Relaxed structures: amorphous Ta52Ga26Zn22 oxide

A learned potential made each cell by melting and quenching, and DFT then relaxed it at 0 K.

A cell of the glass, with its volume free (Ga9O63Ta17Zn7), relaxed in r2SCAN+rVV10:
96
Lattice="10.8655 0 0 0 10.8655 0 0 0 10.8655" pbc="T T T"
O 9.345 7.924 0.01
O 6.902 8.189 0.04
O 1.271 7.214 0.138
O 3.906 0.703 0.167
O 8.299 10.526 0.316
O 1.968 4.638 0.355
Ta 9.134 3.537 0.68
Zn 1.57 2.755 0.751
O 3.767 6.506 0.903
O 0.231 9.532 0.993
O 5.264 3.217 1.152
O 2.964 9.066 1.168
Ta 8.209 8.905 1.35
O 8.333 2.171 1.555
O 10.824 3.286 1.647
Ta 4.378 1.54 1.818
Ga 2.52 5.54 1.919
O 6.457 6.103 1.923
O 2.777 2.502 2.19
Ta 1.618 9.918 2.28
Ga 5.386 4.757 2.36
O 8.982 4.78 2.373
O 6.59 8.875 2.49
O 5.886 0.628 2.577
O 0.602 0.656 2.626
Zn 9.559 1.12 2.654
O 0.872 5.782 2.724
O 8.939 7.558 2.657
O 3.267 0.091 2.845
O 8.61 10.294 2.823
Zn 10.772 7.406 2.981
Ga 7.789 6.074 3.13
O 3.743 4.972 3.155
Ta 10.573 4.313 3.502
O 1.114 8.73 3.563
Zn 1.418 1.985 3.701
Ta 6.881 10.24 3.734
O 6.418 4.082 3.791
O 4.567 2.204 4.058
O 9.945 2.495 4.145
O 1.395 3.791 4.458
Ga 3.763 0.55 4.597
O 7.582 1.093 4.713
Zn 3.362 3.856 4.7
O 9.926 5.237 4.913
O 7.273 6.431 4.917
Ta 6.434 2.654 4.971
O 5.246 10.281 5.056
O 7.645 9.182 5.158
O 2.248 1.364 5.372
O 2.812 9.86 5.37
O 10.428 0.251 5.564
O 7.965 3.275 5.945
Ta 9.188 1.798 5.992
Zn 0.468 4.34 6.25
Ta 7.689 7.646 6.21
O 9.504 7.62 6.292
Ta 1.224 10.756 6.299
O 3.696 7.47 6.422
O 5.466 2.449 6.525
O 1.243 6.033 6.527
Ta 4.27 9.204 6.498
O 3.559 4.426 6.581
O 10.527 2.757 6.968
Ga 0.246 7.447 7.038
O 1.022 9.064 7.022
O 6.033 8.513 7.05
Ga 2.957 6.026 7.23
O 8.583 1.012 7.59
Ga 4.495 3.355 7.781
O 3.719 10.303 7.889
O 1.279 0.811 7.95
O 7.643 7.107 8.353
O 3.627 1.991 8.642
O 1.106 4.03 8.678
Ga 0.317 2.32 8.771
O 10.851 7.186 8.867
O 7.009 10.151 8.933
O 2.638 6.433 9.014
O 5.236 4.376 9.056
Ta 6.427 8.422 9.131
O 9.974 10.215 9.257
Ta 2.843 0.524 9.382
O 4.572 8.255 9.426
Ta 8.283 0.68 9.529
O 1.935 9.473 9.705
Ta 0.998 5.527 9.836
O 6.913 1.879 9.879
O 9.636 2.259 9.917
Zn 8.55 6.277 9.999
Ta 0.061 8.854 10.044
O 1.402 1.525 10.221
Ga 6.159 3.522 10.326
O 10.118 5.12 10.463
Ta 3.119 7.807 10.635
O 7.683 4.536 10.689

A cell of the glass, with its volume free (Ga8O65Ta18Zn8), relaxed in r2SCAN+rVV10:
99
Lattice="10.6685 0 0 0 10.6685 0 0 0 10.6685" pbc="T T T"
O 1.482 3.494 0.077
Ga 10.562 7.187 0.072
Zn 8.018 4.293 0.235
O 3.193 10.106 0.226
O 10.179 0.319 0.314
O 3.989 2.041 0.322
Ta 4.321 8.5 0.541
O 5.925 9.554 0.53
O 4.974 6.684 0.623
O 10.595 5.526 0.866
Ga 9.058 9.578 0.948
Ga 5.778 1.751 1.031
Zn 1.296 10.223 1.003
O 3.572 4.584 1.164
O 2.6 7.858 1.379
Ta 5.456 4.943 1.494
O 8.983 2.942 1.565
O 9.436 7.831 1.583
O 1.843 1.271 1.655
Ta 2.474 2.948 1.737
O 7.437 5.485 1.672
O 5.99 3.248 2.056
O 8.05 10.422 2.203
O 6.932 7.93 2.39
O 5.388 0.716 2.571
Zn 0.824 5.683 2.557
O 4.445 8.964 2.568
O 0.767 9.376 2.704
Ta 6.395 9.727 2.689
O 1.012 3.719 2.762
Ta 8.316 6.675 2.829
Ta 9.765 3.224 3.163
Ta 2.591 8.595 3.185
O 9.671 5.261 3.314
O 3.541 3.045 3.394
O 5.046 5.397 3.353
O 1.999 6.658 3.615
O 10.515 1.497 3.697
O 2.575 10.505 3.903
Zn 4.031 1.125 4.031
O 8.268 3.261 4.324
Ta 0.525 10.506 4.373
O 7.71 6.727 4.554
O 6.533 9.546 4.646
Ta 4.61 4.197 4.727
O 3.662 8.028 4.762
O 9.421 9.887 4.805
O 1.237 8.637 5.084
O 5.18 2.374 5.194
O 6.269 4.649 5.649
Ta 2.048 6.993 5.605
Ga 4.921 9.08 5.588
O 3.363 5.223 5.761
O 7.431 1.268 5.892
O 4.484 0.142 5.963
O 0.895 0.562 6.12
O 2.178 2.934 6.098
Ta 8.083 3.518 6.207
O 0.381 6.302 6.226
Ta 8.038 10.073 6.153
Ga 6.924 6.45 6.262
O 9.837 2.893 6.484
O 5.535 7.712 6.576
O 8.573 5.296 6.743
O 8.261 8.029 6.791
Ta 5.639 1.401 6.895
Ta 0.824 2.149 7.132
O 2.843 7.401 7.248
Ta 9.705 6.956 7.415
O 9.285 10.442 7.435
Ga 2.95 3.983 7.495
O 6.612 10.315 7.535
O 4.639 3.042 7.574
O 7.028 2.908 7.702
O 0.072 8.448 7.909
O 1.047 4.234 8.037
O 6.277 5.942 8.041
Ga 4.601 6.899 7.991
O 2.343 2.175 8.52
O 4.769 0.669 8.649
Ga 5.749 4.24 8.555
O 3.869 5.194 8.653
O 10.529 1.448 8.765
Zn 2.013 8.28 8.842
O 1.764 10.343 8.804
Ta 10.407 10.208 9.012
O 9.63 6.323 9.211
O 4.041 8.107 9.333
Zn 6.843 10.31 9.517
Ta 3.228 0.897 9.583
O 9.343 3.679 9.712
O 1.468 6.368 9.721
Ta 0.345 4.584 9.77
O 8.632 9.435 9.783
O 6.135 4.26 10.355
Zn 3.157 5.799 10.397
O 0.544 8.834 10.383
O 7.095 1.365 10.478
Zn 9.025 1.836 10.507

A cell of the glass, with its volume free (Ga9O63Ta17Zn7), relaxed in r2SCAN+rVV10:
96
Lattice="11.0217 0 0 0 11.0217 0 0 0 11.0217" pbc="T T T"
O 8.675 1.797 0.022
O 6.786 8.76 0.009
O 1.784 2.874 0.385
Ta 3.004 8.934 0.391
Zn 8.661 8.65 0.56
O 9.168 6.709 0.666
O 9.7 10.258 0.7
Ta 5.902 10.359 0.694
O 5.61 5.447 0.751
O 1.714 10.304 0.945
Ta 0.14 6.516 1.044
Ta 8.877 1.036 1.64
O 4.628 9.221 1.652
O 7.36 10.836 1.819
O 10.867 1.177 1.945
O 10.894 8.25 1.939
O 4.931 0.691 2.029
Ga 1.071 2.577 2.007
O 1.601 5.737 2.013
Ta 0.163 10.096 2.01
O 2.631 8.118 2.184
Ga 5.584 4.779 2.411
Ga 8.422 6.383 2.39
O 7.801 8.139 2.511
O 8.197 2.436 2.684
O 10.161 5.876 2.878
O 2.593 2.181 3.04
O 7.264 5.149 3.081
O 5.527 3.112 3.294
Ta 2.654 6.706 3.344
O 9.45 10.504 3.266
O 0.47 3.594 3.448
O 4.1 5.42 3.403
Ta 4.295 1.468 3.568
Zn 4.57 9.396 3.645
O 1.002 9.901 3.718
Ta 8.122 9.352 3.968
O 3.355 10.873 4.245
Ta 7.536 3.308 4.328
O 6.349 9.925 4.437
O 1.254 6.554 4.555
Ga 1.625 2.841 4.739
Ta 10.736 5.231 4.676
O 3.751 7.904 4.656
O 9.108 4.17 4.786
O 8.788 7.884 4.885
Zn 4.479 4.344 5.041
O 5.349 1.173 5.198
O 7.841 1.712 5.215
Ta 1.65 10.56 5.349
O 3.386 2.792 5.378
O 1.058 1.243 5.467
O 6.317 4.126 5.615
O 0.966 4.26 5.788
O 6.396 7.034 5.828
O 8.359 10.239 5.926
Ta 6.749 0.333 6.139
O 10.003 6.147 6.152
Ga 4.638 7.347 6.179
O 0.197 9.705 6.308
Ta 8.16 6.797 6.517
O 4.117 5.573 6.625
O 2.826 10.268 6.879
Zn 2.091 5.132 7.04
Zn 3.458 2.472 7.3
Ga 5.944 4.847 7.403
Ta 9.686 9.601 7.419
O 5.639 10.31 7.372
O 7.705 5.349 7.602
O 7.079 1.481 7.71
O 8.259 8.233 7.661
O 4.307 8.083 7.872
O 5.114 3.336 8.056
O 2.111 3.509 8.152
O 1.967 6.618 8.242
O 9.472 0.092 8.348
Ta 3.95 9.966 8.343
O 4.028 1 8.581
O 10.505 8.533 8.747
Ta 5.757 1.719 9.055
O 5.47 5.826 9.099
Ga 3.657 6.504 9.051
Ga 1.099 7.955 9.131
Zn 9.565 1.586 9.407
O 10.856 2.882 9.395
O 2.365 9.301 9.378
Ta 1.308 3.84 9.885
O 3.152 4.899 10.079
O 6.44 0.377 10.208
Ga 4.906 4.452 10.343
O 4.318 10.121 10.401
O 5.733 2.87 10.553
O 0.3 5.337 10.563
O 3.969 7.472 10.62
Zn 5.925 7.101 10.75
O 1.32 7.69 10.987

A cell of the glass, with its volume free (Ga9O63Ta17Zn7), relaxed in r2SCAN+rVV10:
96
Lattice="10.8136 0 0 0 10.8136 0 0 0 10.8136" pbc="T T T"
O 4.031 9.669 0.017
Zn 5.384 1.785 0.213
Zn 1.92 3.081 0.354
Ta 2.583 0.027 0.453
O 0.689 0.763 0.522
O 9.083 1.719 0.62
O 5.516 3.73 0.553
Ta 0.425 7.982 0.807
O 9.899 9.509 0.764
O 3.965 7.265 1.184
O 1.732 9.248 1.195
O 7.9 7.66 1.329
O 6.297 1.037 1.677
O 3.148 3.638 1.779
O 0.603 3.104 1.931
Ga 10.395 1.471 2.018
O 0.362 6.596 1.99
O 2.832 0.866 2.087
O 6.081 5.825 2.054
Zn 8.53 9.426 2.146
Zn 10.411 4.796 2.178
Ta 4.993 4.135 2.367
O 8.856 0.394 2.835
Ta 7.549 6.745 3.026
Ta 4.406 7.209 2.99
O 6.679 3.341 3.121
Ta 7.226 1.415 3.194
O 8.812 5.259 3.233
Ta 2.523 2.463 3.264
O 3.993 5.444 3.424
O 6.023 8.037 3.505
O 2.94 8.255 3.524
O 0.542 1.284 3.704
O 4.338 2.795 3.703
O 8.78 8.223 3.655
O 8.715 2.613 4.24
O 1.658 3.688 4.404
O 6.197 0.561 4.451
O 6.73 5.754 4.545
O 2.914 0.974 4.641
O 0.734 9.164 4.607
Ga 1.312 0.085 4.916
Ta 7.602 4.135 4.895
Zn 10.478 2.556 4.954
O 1.076 6.373 5.047
Ga 9.796 8.65 5.108
Ga 4.565 0.469 5.321
Ta 2.196 7.81 5.277
O 3.963 7.027 5.592
O 4.053 9.55 5.74
O 6.41 3.14 5.948
Ga 1.281 4.741 5.869
O 9.226 7.271 6.125
O 9.335 10 6.263
O 0.107 3.497 6.522
O 8.416 4.721 6.49
O 1.037 0.507 6.679
Ta 5.065 8.179 6.701
O 6.478 9.516 6.876
O 4.735 1.308 6.952
O 6.469 6.867 6.981
O 1.707 8.403 6.988
O 2.529 5.308 7.128
O 7.715 1.087 7.294
Ta 8.281 6.394 7.436
Ta 8.095 10.01 7.642
Zn 0.79 2.172 7.736
Ta 6.352 2.287 7.725
Ga 1.338 9.93 7.864
O 2.646 2.72 8.145
O 10.252 5.803 8.081
O 5.096 3.874 8.305
O 4.154 8.303 8.292
O 8.338 8.22 8.489
Ga 3.701 1.233 8.614
Ta 3.312 4.525 8.571
O 10.68 9.855 8.953
O 10.268 1.815 9.098
O 7.509 3.132 9.113
O 2.443 10.741 9.086
O 5.508 1.271 9.203
O 7.653 5.857 9.315
O 8.15 10.633 9.538
O 4.124 5.958 9.614
Ta 0.153 5.721 9.725
O 1.725 4.488 9.819
Zn 6.254 4.663 9.839
Ga 9.083 2.966 10.021
Ta 9.875 0.16 10.196
O 1.448 7.179 10.195
Ta 4.385 7.852 10.209
O 6.154 8.011 10.221
Ga 7.945 7.46 10.264
O 9.827 7.128 10.456
O 3.34 1.769 10.552
O 9.935 4.454 10.741

A cell of the glass, with its volume free (Ga8O65Ta18Zn8), relaxed in r2SCAN+rVV10:
99
Lattice="10.7789 0 0 0 10.7789 0 0 0 10.7789" pbc="T T T"
O 4.701 7.218 0.024
O 5.642 9.898 0.236
O 10.228 4.244 0.338
O 10.551 7.275 0.426
Ga 3.858 8.882 0.479
Ta 6.256 6.208 0.697
Ta 8.692 3.158 0.842
O 2.052 5.373 0.769
O 2.096 8.677 0.926
Ta 9.79 0.123 1.042
O 6.698 2.415 1.31
O 7.634 4.851 1.314
O 0.878 0.617 1.376
O 3.571 0.613 1.449
O 3.797 3.193 1.391
O 6.99 7.798 1.415
Ta 2.103 1.988 1.545
O 7.93 10.514 1.456
Ga 0.496 4.863 1.79
Ta 0.671 8.02 1.886
Ta 6.469 9.548 2.006
O 9.328 1.86 2.081
Ta 5.163 2.021 2.238
O 10.174 9.353 2.225
O 4.422 8.911 2.296
O 1.016 3.182 2.576
O 9.457 4.316 2.718
O 5.977 5.727 2.804
O 0.718 6.371 2.926
O 5.554 0.307 2.955
Ta 3.314 10.213 3.24
Ta 7.858 5.216 3.302
O 2.899 1.468 3.526
O 1.739 9.174 3.514
O 5.328 2.988 3.82
O 8.626 6.809 3.844
O 6.902 8.963 3.772
Zn 10.228 2.855 3.941
Zn 4.566 5.001 3.867
O 2.795 4.429 4.087
O 9.536 1.221 4.727
O 7.598 4.053 4.736
Zn 1.256 5.47 4.73
Ga 2.919 2.776 4.899
O 3.972 9.967 4.889
Ta 8.118 8.31 5.032
Zn 0.817 8.917 5.238
O 10.55 4.308 5.3
O 9.703 9.221 5.27
O 6.56 1.267 5.422
O 5.318 4.861 5.71
Zn 5.524 10.393 5.8
O 1.441 2.157 5.865
Ta 6.321 3.112 5.9
O 1 7.084 5.922
Ta 8.441 0.669 6.055
O 7.362 9.817 6.133
O 7.289 7.171 6.239
O 4.202 2.657 6.266
O 2.751 5.246 6.571
O 1.507 10.151 6.589
O 8.137 2.446 6.872
Ga 10.024 4.33 7.022
Ta 0.811 1.098 7.226
Ta 4.346 4.756 7.43
O 3.371 7.877 7.356
O 9.756 0.415 7.466
O 4.563 10.625 7.511
O 8.5 5.175 7.597
Ta 1.73 6.657 7.613
O 5.951 3.486 7.748
Ga 2.84 9.64 7.831
Zn 3.858 1.712 8.073
O 10.477 2.74 8.073
O 5.547 6.111 8.063
Ta 7.602 6.718 8.106
O 0.498 5.282 8.214
O 9.041 7.816 8.444
O 2.082 0.91 8.537
O 6.21 8.545 8.607
O 7.399 0.453 8.668
O 3.492 3.529 8.75
O 1.135 8.155 8.655
Ga 8.722 1.859 8.752
Ga 4.565 7.548 8.844
O 3.183 5.902 9.041
Ta 5.79 10.42 9.131
O 3.751 9.342 9.464
O 5.048 1.385 9.648
Zn 0.441 3.787 9.552
Ga 10.349 8.249 9.633
Zn 6.028 3.033 9.761
O 7.914 3.246 9.801
O 7.32 6.275 9.984
O 10.025 9.916 10.269
O 9.52 1.62 10.476
Ta 3.262 4.434 10.509
O 1.886 2.922 10.622
O 5.179 4.655 10.681

A cell of the glass, with its volume free (Ga9O63Ta17Zn7), relaxed in r2SCAN+rVV10:
96
Lattice="10.603 0 0 0 10.603 0 0 0 10.603" pbc="T T T"
O 0.224 10.425 0.13
Ga 10.277 1.615 0.263
O 8.857 2.842 0.687
Zn 7.295 9.665 0.696
O 6.171 0.845 0.807
O 6.494 3.693 0.81
O 3.496 0.327 0.963
O 8.281 5.683 1.029
Ta 4.576 3.894 1.237
O 4.601 5.863 1.275
O 3.077 8.135 1.297
O 0.761 6.418 1.383
Zn 6.294 7 1.363
O 5.616 8.872 1.569
Ta 2.616 6.377 1.678
O 2.607 4.305 1.874
O 0.442 1.98 2.024
Ta 8.097 3.938 2.146
O 8.378 10.373 2.122
Ta 9.616 6.622 2.245
O 8.024 7.839 2.158
Ta 4.006 9.594 2.305
O 9.928 4.535 2.532
O 4.792 2.8 2.64
Zn 6.695 0.964 2.683
Ga 1.122 3.559 2.864
O 10.285 8.31 3.019
O 2.114 9.878 3.021
O 6.709 4.896 3.088
Ga 1.019 0.688 3.209
O 8.04 2.413 3.238
O 4.853 0.464 3.378
O 2.463 6.647 3.497
Ta 8.525 9.178 3.603
O 2.273 1.991 3.843
Zn 1.481 8.304 3.939
O 4.128 8.631 4.006
O 9.028 6.343 4.069
O 6.883 8.291 4.332
O 10.271 10.587 4.347
O 7.552 0.16 4.45
Ta 4.106 2.025 4.395
O 1.282 4.4 4.502
Ga 5.897 4.584 4.719
O 6.209 2.636 4.948
O 4.105 3.901 4.898
Zn 2.895 5.411 5.006
O 4.935 6.258 5.079
Ta 8.015 1.866 5.219
O 9.636 2.809 5.346
Ta 5.325 8.027 5.323
O 9.137 8.502 5.569
O 1.236 8.667 5.827
O 7.295 5.164 5.938
O 3.945 1.074 5.954
Ga 0.296 3.969 5.962
Ta 8.651 6.567 5.975
Ta 10.487 9.958 6.219
O 10.133 5.582 6.404
O 8.831 0.481 6.538
O 2.672 6.167 6.844
O 4.141 8.824 6.785
O 1.033 0.644 6.941
O 6.542 7.658 6.926
O 7.489 2.331 7.068
Ga 4.393 0.004 7.336
Zn 2.37 8.103 7.265
O 6.248 10.23 7.271
Zn 6.653 4.014 7.449
O 1.392 3.548 7.475
O 4.837 4.356 7.844
O 8.688 6.917 7.955
Ta 7.734 0.621 8.13
Ga 1.78 1.788 8.128
O 9.94 9.415 8.064
Ta 3.664 5.636 8.338
O 3.4 1.034 8.565
Ta 6.076 8.406 8.616
O 4.563 7.136 8.886
O 6.281 1.693 9.079
O 7.621 4.454 9.09
O 1.684 8.25 9.051
Ga 1.039 4.181 9.275
O 4.866 9.778 9.337
O 8.945 1.382 9.368
O 7.521 9.62 9.371
O 10.194 5.139 9.565
Ta 8.585 6.073 9.6
Ta 0.091 8.908 9.681
O 1.017 2.393 9.768
O 2.532 5.163 9.798
O 6.862 7.218 9.949
Ga 7.489 2.807 10.018
Ta 4.664 0.924 10.245
O 4.11 2.813 10.405
O 9.597 7.631 10.545
